Relaxed point defects in Ag3YTe3 (R-3)

Each is one defect in a periodic cell, named by the atoms that it adds and removes. Nearby atoms may have rearranged, and its site needn't be the most stable one. Unless it was free, the lattice is the bulk crystal's, which may come from another functional.

Te in place of one Y atom (Ag24Te25Y7, charge -3), loosely relaxed in r2SCAN+rVV10:
56
Lattice="-7.7263 -4.4608 7.3335 0 8.9216 7.3335 -7.7263 4.4608 -7.3335" pbc="T T T"
Te -8.711 4.971 -5.046
Te -5.129 4.389 -2.101
Te -8.997 2.325 -2.036
Te -8.901 6.873 -1.9
Ag -10.153 4.636 -0.824
Ag -6.294 6.538 -0.802
Ag -6.547 2.368 -0.743
Ag -1.78 2.342 0.465
Ag -5.255 0.267 0.703
Ag -12.832 0.199 0.767
Ag -8.932 2.006 0.799
Ag -4.885 4.54 0.769
Ag -5.344 8.826 0.79
Ag -12.524 4.603 0.884
Ag -9.157 6.787 0.883
Ag -8.677 10.874 0.863
Te -14.019 2.459 1.906
Te -10.275 -0.09 2.035
Te -6.324 2.387 2.137
Te -10.05 4.368 2.092
Te -2.4 4.501 2.115
Te -6.472 6.606 2.073
Te -10.352 8.926 2.122
Te -6.185 11.132 2.068
Te -3.429 -0.973 2.369
Y -3.474 1.88 3.545
Y -11.623 2.163 3.646
Y -7.673 0.11 3.695
Y -11.477 6.596 3.683
Y -3.911 6.626 3.719
Y -7.691 9.048 3.662
Te -9.123 -2.186 5.143
Te -8.947 2.414 5.255
Te -5.185 4.352 5.277
Te -12.954 4.457 5.261
Te -8.872 6.588 5.262
Te -12.756 8.963 5.264
Te -5.056 9.024 5.26
Te -5.148 -0.001 5.411
Te -1.297 6.728 5.394
Ag -6.655 -2.299 6.444
Ag -10.329 0.289 6.413
Ag -10.043 8.889 6.419
Ag -6.139 6.754 6.502
Ag -2.708 4.462 6.576
Ag -10.522 4.563 6.584
Ag -14.031 6.855 6.573
Ag -6.481 2.072 6.657
Ag -2.62 8.572 7.005
Ag -9.033 6.614 8.038
Ag -9.043 2.355 8.093
Ag -5.262 4.363 8.128
Te -6.567 6.672 9.325
Te -10.328 4.436 9.411
Te -6.44 2.167 9.467
Y -7.685 4.444 11.043

Te in place of one Y atom (Ag24Te25Y7, charge -2, atomic moments summing to 0.7 μB), loosely relaxed in r2SCAN+rVV10:
56
Lattice="-7.7263 -4.4608 7.3335 0 8.9216 7.3335 -7.7263 4.4608 -7.3335" pbc="T T T"
Te -8.636 5.065 -4.689
Te -5.182 4.409 -2.064
Te -9.056 2.297 -2.019
Te -8.988 6.934 -1.972
Ag -6.579 2.292 -0.797
Ag -10.148 4.655 -0.836
Ag -6.424 6.532 -0.775
Ag -1.534 2.266 0.575
Ag -5.181 0.306 0.728
Ag -12.818 0.2 0.754
Ag -8.984 1.963 0.813
Ag -4.926 4.549 0.781
Ag -9.066 6.738 0.818
Ag -5.369 8.861 0.802
Ag -8.692 10.909 0.837
Ag -12.502 4.666 0.855
Te -13.965 2.485 1.879
Te -10.289 -0.162 2.055
Te -6.4 2.373 2.103
Te -10.047 4.363 2.081
Te -2.431 4.484 2.069
Te -6.46 6.631 2.087
Te -10.32 8.854 2.066
Te -6.241 11.18 2.066
Te -3.274 -0.942 2.329
Y -3.639 1.977 3.509
Y -7.708 0.079 3.723
Y -11.595 2.126 3.657
Y -11.52 6.563 3.696
Y -3.867 6.642 3.688
Y -7.689 9.058 3.68
Te -9.174 -2.235 5.213
Te -5.189 4.363 5.247
Te -8.881 6.572 5.241
Te -12.746 8.962 5.244
Te -8.958 2.387 5.273
Te -12.965 4.416 5.269
Te -5.049 9.007 5.271
Te -5.139 -0.04 5.375
Te -1.258 6.714 5.362
Ag -6.658 -2.344 6.431
Ag -10.346 0.235 6.431
Ag -10.057 8.839 6.443
Ag -6.189 6.769 6.509
Ag -6.474 2.06 6.619
Ag -10.53 4.591 6.585
Ag -2.764 4.598 6.599
Ag -13.97 6.833 6.564
Ag -2.593 8.605 6.942
Ag -8.915 6.6 8.026
Ag -9.081 2.362 8.096
Ag -5.298 4.364 8.104
Te -6.472 6.702 9.349
Te -6.461 2.17 9.435
Te -10.325 4.481 9.402
Y -7.677 4.461 11.015

Ag in place of one Te atom (Ag25Te23Y8, charge +1), relaxed in r2SCAN+rVV10:
56
Lattice="-7.7263 -4.4608 7.3335 0 8.9216 7.3335 -7.7263 4.4608 -7.3335" pbc="T T T"
Y -7.732 4.504 -3.623
Te -9.163 2.218 -2.015
Te -5.107 4.412 -2.011
Te -9.009 6.836 -2.045
Ag -6.645 2.267 -0.81
Ag -10.142 4.648 -0.718
Ag -6.487 6.477 -0.69
Ag -5.177 0.214 0.791
Ag -1.386 2.044 0.809
Ag -9.138 2.18 0.804
Ag -4.958 4.47 0.837
Ag -9.066 6.976 0.758
Ag -5.349 8.727 0.84
Ag -8.816 11.075 0.812
Ag -12.927 0.215 0.857
Ag -12.618 4.557 0.853
Te -10.257 -0.11 1.847
Te -14.201 2.368 2.043
Te -2.624 -0.107 2.083
Te -6.489 2.329 2.05
Te -2.472 4.435 2.079
Te -10.369 8.997 2.149
Te -6.312 11.177 2.054
Te -10.128 4.539 2.18
Te -6.565 6.566 2.2
Y -11.557 2.151 3.569
Y -7.678 9.038 3.633
Y -7.746 0.03 3.702
Y -3.92 2.211 3.679
Y -11.76 6.667 3.657
Y -3.813 6.697 3.707
Ag -8.736 6.131 4.904
Te -9.154 -2.206 5.29
Te -5.093 -0.135 5.333
Te -8.975 2.398 5.303
Te -12.952 4.39 5.321
Te -5.308 4.526 5.335
Te -1.197 6.618 5.303
Te -12.731 8.988 5.347
Te -5.096 9.036 5.28
Ag -9.88 8.365 6.148
Ag -6.501 6.969 6.436
Ag -6.655 -2.298 6.517
Ag -10.184 0.177 6.549
Ag -6.347 2.057 6.491
Ag -10.51 4.639 6.545
Ag -14.005 6.812 6.529
Ag -2.811 4.611 6.62
Ag -2.509 8.727 6.576
Ag -8.829 6.477 7.869
Ag -9.25 2.395 8.147
Ag -5.276 4.312 8.184
Te -6.407 6.728 9.303
Te -6.57 2.145 9.362
Te -10.369 4.596 9.398
Y -7.694 4.526 11.021

Ag in place of one Te atom (Ag25Te23Y8, charge -1), relaxed in r2SCAN+rVV10:
56
Lattice="-7.7263 -4.4608 7.3335 0 8.9216 7.3335 -7.7263 4.4608 -7.3335" pbc="T T T"
Y -7.676 4.457 -3.698
Te -5.076 4.356 -2.052
Te -8.951 6.822 -2.085
Te -9.133 2.311 -2.047
Ag -6.624 2.244 -0.812
Ag -10.204 4.697 -0.766
Ag -6.402 6.468 -0.741
Ag -9.067 6.937 0.738
Ag -5.191 0.149 0.768
Ag -1.383 2.003 0.822
Ag -9.108 2.072 0.768
Ag -4.959 4.449 0.801
Ag -12.617 4.477 0.831
Ag -5.18 8.648 0.823
Ag -8.817 11.039 0.809
Ag -12.999 0.184 0.882
Te -10.297 -0.136 1.903
Te -6.469 2.285 2.033
Te -2.455 4.428 2.036
Te -10.45 9.003 1.998
Te -6.298 11.127 2.01
Te -2.622 -0.149 2.07
Te -14.21 2.395 2.072
Te -10.107 4.475 2.104
Te -6.566 6.557 2.129
Y -11.541 2.169 3.593
Y -3.848 6.68 3.635
Y -7.84 8.982 3.557
Y -7.793 0.013 3.701
Y -3.864 2.189 3.659
Y -11.428 6.672 3.838
Ag -8.696 6.492 5.023
Te -5.338 4.445 5.211
Te -9.148 -2.24 5.317
Te -5.124 -0.112 5.316
Te -8.984 2.391 5.289
Te -12.94 4.379 5.313
Te -1.267 6.591 5.313
Te -5.207 8.93 5.267
Te -12.761 8.994 5.369
Ag -9.967 8.538 6.217
Ag -10.155 0.199 6.534
Ag -2.872 4.486 6.508
Ag -10.419 4.806 6.455
Ag -14.048 6.792 6.485
Ag -6.639 -2.261 6.563
Ag -6.396 2.03 6.58
Ag -6.309 6.753 6.576
Ag -2.599 8.723 6.553
Ag -8.786 6.465 7.867
Ag -9.017 2.417 8.14
Ag -5.395 4.374 8.073
Te -6.387 2.154 9.448
Te -10.324 4.496 9.439
Te -6.423 6.715 9.422
Y -7.7 4.442 11.038

Ag in place of one Te atom (Ag25Te23Y8, charge -3), loosely relaxed in r2SCAN+rVV10:
56
Lattice="-7.7263 -4.4608 7.3335 0 8.9216 7.3335 -7.7263 4.4608 -7.3335" pbc="T T T"
Y -7.598 4.384 -3.67
Te -4.991 4.245 -2.125
Te -8.907 6.855 -2.052
Te -9.165 2.498 -1.913
Ag -6.612 2.269 -0.818
Ag -6.486 6.296 -0.799
Ag -10.365 4.918 -0.727
Ag -4.442 7.583 0.5
Ag -1.539 2.114 0.716
Ag -12.776 4.327 0.734
Ag -5.175 0.187 0.808
Ag -8.937 7.065 0.761
Ag -8.871 10.981 0.757
Ag -13.128 0.127 0.888
Ag -9.017 2.213 0.915
Ag -4.835 4.896 0.906
Te -10.342 -0.007 1.842
Te -6.348 11.026 1.948
Te -6.371 2.403 2.01
Te -2.576 -0.105 2.066
Te -14.279 2.359 2.12
Te -10.331 4.508 2.065
Te -10.522 9.059 2.077
Te -2.312 4.419 2.154
Te -7.072 6.458 2.672
Y -4.058 6.689 3.423
Y -7.827 0.105 3.582
Y -11.618 2.223 3.653
Y -3.804 2.208 3.679
Y -7.942 9.137 3.714
Y -11.341 6.733 4.008
Ag -8.552 6.433 5.051
Te -9.117 -2.202 5.232
Te -5.168 -0.109 5.227
Te -8.982 2.352 5.3
Te -5.251 4.404 5.274
Te -1.424 6.636 5.273
Te -5.215 8.956 5.287
Te -12.918 4.446 5.399
Te -12.899 9.039 5.381
Ag -9.965 8.623 5.985
Ag -10.285 4.841 6.421
Ag -14.21 6.816 6.424
Ag -6.693 -2.201 6.623
Ag -10.126 0.169 6.624
Ag -6.401 2.019 6.6
Ag -2.837 4.436 6.599
Ag -6.181 6.747 6.637
Ag -2.604 8.804 6.554
Ag -8.838 6.725 7.8
Ag -5.408 4.354 8.117
Ag -9.039 2.471 8.187
Te -10.359 4.623 9.422
Te -6.469 6.727 9.408
Te -6.374 2.124 9.467
Y -7.743 4.378 11.001

Ag in place of one Te atom (Ag25Te23Y8, charge -2, atomic moments summing to 0.6 μB), loosely relaxed in r2SCAN+rVV10:
56
Lattice="-7.7263 -4.4608 7.3335 0 8.9216 7.3335 -7.7263 4.4608 -7.3335" pbc="T T T"
Y -7.64 4.342 -3.652
Te -5.03 4.229 -2.127
Te -8.91 6.783 -2.045
Te -9.238 2.298 -1.941
Ag -6.665 2.245 -0.861
Ag -6.466 6.316 -0.801
Ag -10.26 4.757 -0.727
Ag -4.378 7.562 0.483
Ag -8.86 11.002 0.732
Ag -5.148 0.228 0.762
Ag -1.481 2.095 0.759
Ag -12.794 4.438 0.783
Ag -8.885 7.028 0.772
Ag -13.027 0.062 0.887
Ag -9.016 2.217 0.887
Ag -4.867 4.892 0.952
Te -10.273 -0.026 1.863
Te -6.363 2.423 1.981
Te -6.382 10.987 1.988
Te -2.58 -0.119 2.068
Te -14.24 2.288 2.077
Te -2.31 4.434 2.119
Te -10.319 4.5 2.076
Te -10.463 9.031 2.064
Te -7.001 6.36 2.696
Y -3.996 6.696 3.45
Y -7.777 0.168 3.635
Y -11.616 2.167 3.631
Y -3.796 2.227 3.639
Y -11.596 6.723 3.754
Y -7.918 9.021 3.76
Ag -8.575 6.284 5.031
Te -1.375 6.686 5.244
Te -9.118 -2.113 5.273
Te -5.144 -0.06 5.275
Te -9.003 2.508 5.273
Te -5.189 4.424 5.283
Te -5.166 8.98 5.262
Te -12.943 4.444 5.359
Te -12.857 9.055 5.354
Ag -10.193 8.186 6.191
Ag -14.155 6.841 6.474
Ag -2.553 8.842 6.541
Ag -6.658 -2.221 6.586
Ag -10.25 0.354 6.577
Ag -6.476 2.06 6.552
Ag -2.741 4.475 6.579
Ag -10.626 5.308 6.566
Ag -6.184 6.782 6.577
Ag -8.647 6.575 7.929
Ag -9.141 2.539 8.142
Ag -5.365 4.352 8.121
Te -6.511 2.171 9.419
Te -10.382 4.696 9.439
Te -6.343 6.76 9.445
Y -7.756 4.488 11.029

Ag in place of one Y atom (Ag25Te24Y7, charge -2), relaxed in r2SCAN+rVV10:
56
Lattice="-7.7263 -4.4608 7.3335 0 8.9216 7.3335 -7.7263 4.4608 -7.3335" pbc="T T T"
Ag -7.752 4.44 -3.619
Te -9.101 2.273 -2.03
Te -5.162 4.388 -2.043
Te -8.937 6.755 -2.048
Ag -10.259 4.654 -0.755
Ag -6.609 2.198 -0.742
Ag -6.301 6.586 -0.742
Ag -12.836 0.24 0.725
Ag -1.494 2.128 0.735
Ag -8.817 11.015 0.739
Ag -5.07 0.198 0.813
Ag -9.106 2.064 0.788
Ag -12.723 4.28 0.827
Ag -4.969 4.445 0.774
Ag -9.094 6.858 0.771
Ag -5.36 8.893 0.821
Te -10.329 -0.126 2.049
Te -14.247 2.257 2.047
Te -2.463 4.472 2.038
Te -10.373 9.009 2.036
Te -2.551 -0.095 2.053
Te -6.446 2.312 2.077
Te -10.199 4.434 2.066
Te -6.498 6.631 2.069
Te -6.366 11.218 2.055
Y -11.667 2.177 3.643
Y -3.769 2.188 3.65
Y -7.735 9.025 3.64
Y -7.713 0.024 3.672
Y -11.571 6.681 3.667
Y -3.881 6.688 3.673
Te -9.128 -2.207 5.245
Te -12.825 9.012 5.242
Te -5.105 -0.087 5.283
Te -8.979 2.349 5.252
Te -12.979 4.483 5.269
Te -5.274 4.452 5.264
Te -8.942 6.617 5.265
Te -1.246 6.606 5.255
Te -5.095 9.024 5.265
Ag -10.307 0.199 6.468
Ag -2.748 4.385 6.475
Ag -10.511 4.554 6.547
Ag -10.166 8.821 6.494
Ag -6.667 -2.199 6.573
Ag -6.414 2.017 6.558
Ag -14.027 6.873 6.574
Ag -6.261 6.851 6.557
Ag -2.498 8.728 6.568
Ag -9.092 2.393 8.077
Ag -5.264 4.285 8.092
Ag -8.806 6.663 8.093
Te -6.484 2.127 9.379
Te -10.346 4.536 9.367
Te -6.325 6.69 9.382
Y -7.731 4.462 10.984

Y in place of one Te atom (Ag24Te23Y9, charge +1, atomic moments summing to 1.2 μB), relaxed in r2SCAN+rVV10:
56
Lattice="-7.7263 -4.4608 7.3335 0 8.9216 7.3335 -7.7263 4.4608 -7.3335" pbc="T T T"
Y -7.803 4.497 -3.546
Te -9.2 2.243 -1.95
Te -5.138 4.423 -1.975
Te -9.028 6.897 -1.999
Ag -10.237 4.688 -0.815
Ag -6.696 2.333 -0.721
Ag -6.486 6.511 -0.7
Ag -12.868 0.265 0.836
Ag -5.283 0.251 0.83
Ag -9.148 2.056 0.839
Ag -1.43 2.094 0.839
Ag -12.825 4.517 0.824
Ag -9.1 6.932 0.82
Ag -5.242 8.943 0.761
Ag -4.965 4.496 0.861
Ag -8.824 11.168 0.878
Te -10.298 -0.15 1.917
Te -2.683 -0.051 2.108
Te -14.256 2.352 2.068
Te -10.251 4.509 2.068
Te -6.484 6.712 2.145
Te -6.337 11.258 2.093
Te -6.56 2.487 2.166
Te -2.489 4.487 2.174
Te -10.355 9.021 2.185
Y -11.608 2.107 3.543
Y -7.796 0.041 3.642
Y -3.93 2.234 3.73
Y -11.797 6.686 3.688
Y -7.689 9.113 3.711
Y -3.784 6.821 3.768
Y -8.064 5.037 4.275
Te -9.159 -2.166 5.308
Te -5.17 -0.071 5.338
Te -13.074 4.388 5.29
Te -1.186 6.679 5.335
Te -12.733 9.034 5.343
Te -5.042 9.193 5.34
Te -9.077 2.322 5.384
Te -5.215 4.595 5.434
Ag -9.421 7.338 5.514
Ag -10.557 4.918 6.349
Ag -6.718 7.19 6.255
Ag -6.67 -2.316 6.543
Ag -6.375 2.157 6.516
Ag -13.963 6.874 6.575
Ag -2.497 8.77 6.607
Ag -10.24 0.061 6.693
Ag -2.686 4.709 6.738
Ag -8.644 6.167 7.911
Ag -9.295 2.434 8.198
Ag -5.231 4.346 8.285
Te -6.358 6.781 9.326
Te -6.614 2.195 9.367
Te -10.406 4.63 9.425
Y -7.665 4.585 11.053

Y in place of one Te atom (Ag24Te23Y9, charge +3), loosely relaxed in r2SCAN+rVV10:
56
Lattice="-7.7263 -4.4608 7.3335 0 8.9216 7.3335 -7.7263 4.4608 -7.3335" pbc="T T T"
Y -7.761 4.496 -3.526
Te -9.23 2.222 -1.935
Te -5.102 4.376 -1.935
Te -8.945 6.896 -1.927
Ag -6.635 2.184 -0.925
Ag -10.226 4.703 -0.783
Ag -6.274 6.646 -0.815
Ag -5.101 0.031 0.842
Ag -1.429 2.048 0.847
Ag -12.872 4.435 0.754
Ag -5.272 8.956 0.842
Ag -12.999 0.287 0.892
Ag -9.053 2.221 0.855
Ag -4.949 4.598 0.899
Ag -9.187 6.947 0.896
Ag -8.776 11.172 0.872
Te -10.326 0.002 1.9
Te -6.405 2.283 2.004
Te -10.317 4.534 2.083
Te -6.532 6.72 2.082
Te -6.295 11.243 2.137
Te -2.625 -0.071 2.166
Te -14.288 2.397 2.152
Te -2.47 4.447 2.177
Te -10.412 9.103 2.174
Y -11.659 2.127 3.64
Y -7.747 9.145 3.649
Y -7.794 -0.043 3.694
Y -7.715 4.412 3.694
Y -11.79 6.803 3.654
Y -3.749 6.784 3.679
Y -3.85 2.231 3.809
Te -9.208 -2.236 5.325
Te -5.124 -0.13 5.303
Te -9.049 2.33 5.429
Te -12.606 4.509 5.449
Te -1.205 6.666 5.363
Te -5.342 8.745 5.445
Te -12.762 9.043 5.415
Te -5.255 4.619 5.461
Ag -7.453 6.824 5.921
Ag -9.914 5.397 5.956
Ag -9.945 8.239 6.096
Ag -6.311 2.119 6.469
Ag -6.71 -2.218 6.588
Ag -14.009 6.823 6.55
Ag -2.588 8.736 6.623
Ag -10.19 0.024 6.698
Ag -2.674 4.631 6.69
Ag -9.228 2.365 8.259
Ag -5.287 4.309 8.278
Ag -8.93 6.689 8.281
Te -6.411 6.725 9.303
Te -6.57 2.129 9.383
Te -10.382 4.576 9.351
Y -7.712 4.54 11.01

Y in place of one Te atom (Ag24Te23Y9, charge +5), relaxed in r2SCAN+rVV10:
56
Lattice="-7.7263 -4.4608 7.3335 0 8.9216 7.3335 -7.7263 4.4608 -7.3335" pbc="T T T"
Y -7.667 4.6 -3.633
Te -9.06 2.346 -2.046
Te -5.057 4.413 -2
Te -8.95 6.884 -1.987
Ag -6.549 2.252 -0.909
Ag -10.202 4.71 -0.808
Ag -6.38 6.526 -0.798
Ag -10.704 0.657 -0.655
Ag -4.952 0.079 0.75
Ag -12.761 4.399 0.691
Ag -5.623 8.953 0.662
Ag -13.165 0.282 0.774
Ag -1.435 2.039 0.777
Ag -8.971 2.289 0.849
Ag -4.974 4.547 0.847
Ag -9.127 6.939 0.819
Ag -8.697 11.071 0.832
Te -6.354 2.191 1.943
Te -10.36 0.043 1.972
Te -14.275 2.444 2.033
Te -2.53 -0.169 2.057
Te -2.484 4.404 2.106
Te -10.265 4.557 2.092
Te -6.517 6.698 2.117
Te -6.174 11.267 2.081
Te -10.348 9.047 2.209
Y -7.612 4.27 3.552
Y -11.892 6.76 3.558
Y -7.613 9.225 3.583
Y -7.741 -0.08 3.696
Y -3.725 2.095 3.684
Y -11.677 2.23 3.654
Y -3.788 6.694 3.713
Te -9.243 -2.224 5.227
Te -5.052 -0.198 5.236
Te -13.096 4.496 5.205
Te -12.921 9.04 5.222
Te -5.167 4.4 5.34
Te -1.204 6.567 5.297
Te -5.116 8.981 5.285
Te -8.978 2.278 5.356
Ag -6.306 1.983 6.437
Ag -6.765 -2.148 6.477
Ag -14.057 6.908 6.522
Ag -2.418 8.727 6.514
Ag -10.196 0.016 6.644
Ag -10.905 3.843 6.647
Ag -2.651 4.622 6.715
Ag -5.86 6.726 6.671
Ag -5.196 4.25 8.208
Ag -9.175 2.299 8.278
Ag -8.932 6.694 8.753
Te -6.568 2.109 9.278
Te -10.5 4.517 9.3
Te -6.31 6.68 9.378
Y -7.834 4.456 10.955

Y in place of one Te atom (Ag24Te23Y9, charge -1), relaxed in r2SCAN+rVV10:
56
Lattice="-7.7263 -4.4608 7.3335 0 8.9216 7.3335 -7.7263 4.4608 -7.3335" pbc="T T T"
Y -7.781 4.458 -3.558
Te -9.224 2.273 -1.954
Te -5.137 4.422 -1.977
Te -9.02 6.87 -2.016
Ag -10.249 4.7 -0.791
Ag -6.717 2.299 -0.745
Ag -6.479 6.504 -0.689
Ag -5.32 0.143 0.743
Ag -5.141 8.872 0.737
Ag -9.153 2.025 0.827
Ag -1.456 2.096 0.846
Ag -12.787 4.494 0.843
Ag -9.116 6.973 0.796
Ag -12.939 0.201 0.884
Ag -4.976 4.492 0.87
Ag -8.8 11.15 0.856
Te -10.334 -0.14 1.939
Te -2.668 -0.088 2.098
Te -14.268 2.354 2.085
Te -6.521 2.413 2.121
Te -10.214 4.491 2.078
Te -6.504 6.69 2.135
Te -10.406 9.04 2.135
Te -6.352 11.183 2.124
Te -2.487 4.515 2.166
Y -7.809 0 3.612
Y -11.608 2.129 3.562
Y -3.884 2.204 3.685
Y -11.663 6.711 3.798
Y -3.816 6.863 3.771
Y -7.796 9.018 3.766
Y -8.053 5.028 4.36
Te -9.145 -2.168 5.323
Te -5.182 -0.051 5.343
Te -9.064 2.246 5.331
Te -13.163 4.375 5.264
Te -5.157 4.503 5.33
Te -1.182 6.677 5.309
Te -4.96 9.306 5.284
Te -12.792 9.036 5.375
Ag -9.334 7.239 5.51
Ag -6.618 7.205 6.081
Ag -10.575 4.866 6.242
Ag -6.662 -2.292 6.573
Ag -6.387 2.164 6.571
Ag -13.919 6.819 6.617
Ag -2.525 8.728 6.613
Ag -10.237 0.079 6.714
Ag -2.761 4.816 6.727
Ag -8.29 5.615 7.584
Ag -9.136 2.509 8.152
Ag -5.349 4.401 8.19
Te -6.541 2.189 9.415
Te -10.374 4.622 9.431
Te -6.382 6.763 9.362
Y -7.667 4.577 11.048

Y in place of one Te atom (Ag24Te23Y9, charge +2, atomic moments summing to 0.6 μB), loosely relaxed in r2SCAN+rVV10:
56
Lattice="-7.7263 -4.4608 7.3335 0 8.9216 7.3335 -7.7263 4.4608 -7.3335" pbc="T T T"
Y -7.748 4.483 -3.545
Te -9.222 2.298 -1.94
Te -5.103 4.375 -1.939
Te -8.931 6.894 -1.932
Ag -6.635 2.179 -0.906
Ag -10.245 4.73 -0.773
Ag -6.253 6.662 -0.818
Ag -12.871 4.412 0.744
Ag -1.436 2.045 0.839
Ag -9.072 2.218 0.847
Ag -5.098 0.033 0.852
Ag -13.043 0.25 0.915
Ag -4.965 4.577 0.896
Ag -9.192 6.95 0.896
Ag -5.251 8.94 0.859
Ag -8.768 11.186 0.854
Te -10.353 0.018 1.912
Te -6.408 2.264 2.012
Te -10.323 4.54 2.087
Te -6.535 6.71 2.079
Te -10.418 9.132 2.147
Te -2.617 -0.08 2.158
Te -14.288 2.406 2.16
Te -2.474 4.451 2.165
Te -6.322 11.198 2.167
Y -7.814 -0.049 3.691
Y -11.659 2.138 3.655
Y -7.727 4.417 3.716
Y -3.754 6.784 3.679
Y -11.676 6.857 3.74
Y -7.826 9.083 3.722
Y -3.845 2.232 3.795
Te -9.221 -2.255 5.314
Te -5.138 -0.117 5.294
Te -1.198 6.666 5.35
Te -9.045 2.272 5.419
Te -5.208 4.564 5.436
Te -12.834 9.088 5.422
Te -12.554 4.532 5.472
Te -5.357 8.722 5.453
Ag -9.845 5.438 5.862
Ag -7.479 6.819 5.884
Ag -9.956 8.326 6.091
Ag -6.335 2.117 6.518
Ag -6.731 -2.2 6.599
Ag -13.991 6.82 6.576
Ag -2.601 8.726 6.612
Ag -10.199 0.008 6.692
Ag -2.658 4.622 6.667
Ag -8.977 6.713 8.241
Ag -9.139 2.35 8.264
Ag -5.3 4.322 8.268
Te -10.365 4.549 9.332
Te -6.449 6.722 9.266
Te -6.496 2.125 9.431
Y -7.7 4.529 10.99

Y in place of one Ag atom (Ag23Te24Y9, charge +2), relaxed in r2SCAN+rVV10:
56
Lattice="-7.7263 -4.4608 7.3335 0 8.9216 7.3335 -7.7263 4.4608 -7.3335" pbc="T T T"
Y -7.721 4.457 -3.721
Te -9.152 2.248 -2.06
Te -5.114 4.286 -2.049
Te -8.995 6.738 -1.942
Ag -10.374 4.512 -0.865
Ag -6.666 2.162 -0.803
Ag -6.15 6.513 -0.803
Ag -12.855 4.46 0.691
Ag -5.266 8.881 0.703
Ag -13.004 0.232 0.824
Ag -5.218 0.224 0.823
Ag -9.127 1.98 0.772
Ag -1.396 2.017 0.813
Ag -4.879 4.27 0.763
Ag -8.742 11.207 0.823
Y -8.932 6.636 0.975
Te -10.387 -0.152 2.004
Te -6.547 2.374 2.042
Te -10.374 4.357 2.021
Te -2.419 4.443 2.041
Te -10.299 8.983 2.037
Te -2.65 -0.128 2.069
Te -14.243 2.366 2.091
Te -6.262 6.658 2.074
Te -6.277 11.155 2.089
Y -7.788 0 3.649
Y -3.909 2.258 3.59
Y -11.625 2.096 3.712
Y -3.675 6.68 3.763
Y -11.71 6.757 3.812
Y -7.641 9.015 3.831
Te -5.165 -0.064 5.211
Te -8.985 2.366 5.247
Te -13.039 4.453 5.226
Te -8.96 6.585 5.213
Te -9.152 -2.217 5.286
Te -5.235 4.502 5.258
Te -1.103 6.6 5.317
Te -5.019 9.02 5.308
Te -12.84 9.112 5.305
Ag -10.175 0.195 6.509
Ag -6.404 2.114 6.487
Ag -10.521 4.512 6.499
Ag -2.781 4.654 6.546
Ag -6.355 6.897 6.515
Ag -10.238 8.706 6.484
Ag -2.444 8.729 6.545
Ag -6.688 -2.118 6.567
Ag -13.899 6.863 6.573
Ag -9.085 2.421 8.107
Ag -5.322 4.35 8.086
Ag -8.806 6.593 8.086
Te -6.483 2.174 9.363
Te -10.365 4.549 9.362
Te -6.323 6.715 9.355
Y -7.734 4.513 10.952

Y in place of one Ag atom (Ag23Te24Y9, charge +1, atomic moments summing to 0.6 μB), loosely relaxed in r2SCAN+rVV10:
56
Lattice="-7.7263 -4.4608 7.3335 0 8.9216 7.3335 -7.7263 4.4608 -7.3335" pbc="T T T"
Y -7.738 4.43 -3.679
Te -9.13 2.198 -2.086
Te -5.089 4.291 -2.061
Te -8.984 6.745 -1.925
Ag -10.316 4.493 -0.885
Ag -6.66 2.23 -0.797
Ag -6.19 6.499 -0.822
Ag -9.108 1.979 0.746
Ag -12.836 4.443 0.707
Ag -5.293 8.862 0.715
Ag -12.959 0.232 0.796
Ag -5.233 0.226 0.829
Ag -1.4 2.042 0.805
Ag -4.835 4.23 0.776
Ag -8.763 11.177 0.835
Y -8.916 6.745 1.018
Te -10.369 -0.137 2.012
Te -10.341 4.383 2.004
Te -6.205 6.567 2.039
Te -2.644 -0.104 2.072
Te -14.232 2.334 2.088
Te -6.535 2.364 2.074
Te -2.375 4.439 2.081
Te -10.402 9.062 2.066
Te -6.277 11.17 2.072
Y -3.899 2.271 3.61
Y -7.773 0.002 3.651
Y -11.615 2.13 3.7
Y -7.626 8.897 3.659
Y -3.734 6.731 3.798
Y -11.713 6.759 3.775
Te -5.157 -0.058 5.222
Te -13.041 4.465 5.228
Te -8.971 6.57 5.191
Te -9.149 -2.218 5.281
Te -8.988 2.352 5.265
Te -5.267 4.505 5.276
Te -1.118 6.6 5.323
Te -5.046 9.046 5.326
Te -12.836 9.118 5.282
Ag -10.161 0.178 6.545
Ag -6.4 2.118 6.502
Ag -10.528 4.521 6.502
Ag -6.358 6.911 6.51
Ag -10.245 8.691 6.485
Ag -2.458 8.735 6.55
Ag -6.676 -2.146 6.557
Ag -2.8 4.659 6.554
Ag -13.934 6.891 6.567
Ag -9.111 2.416 8.115
Ag -5.296 4.322 8.125
Ag -8.812 6.609 8.069
Te -6.517 2.146 9.369
Te -10.365 4.568 9.359
Te -6.341 6.715 9.354
Y -7.75 4.504 10.947
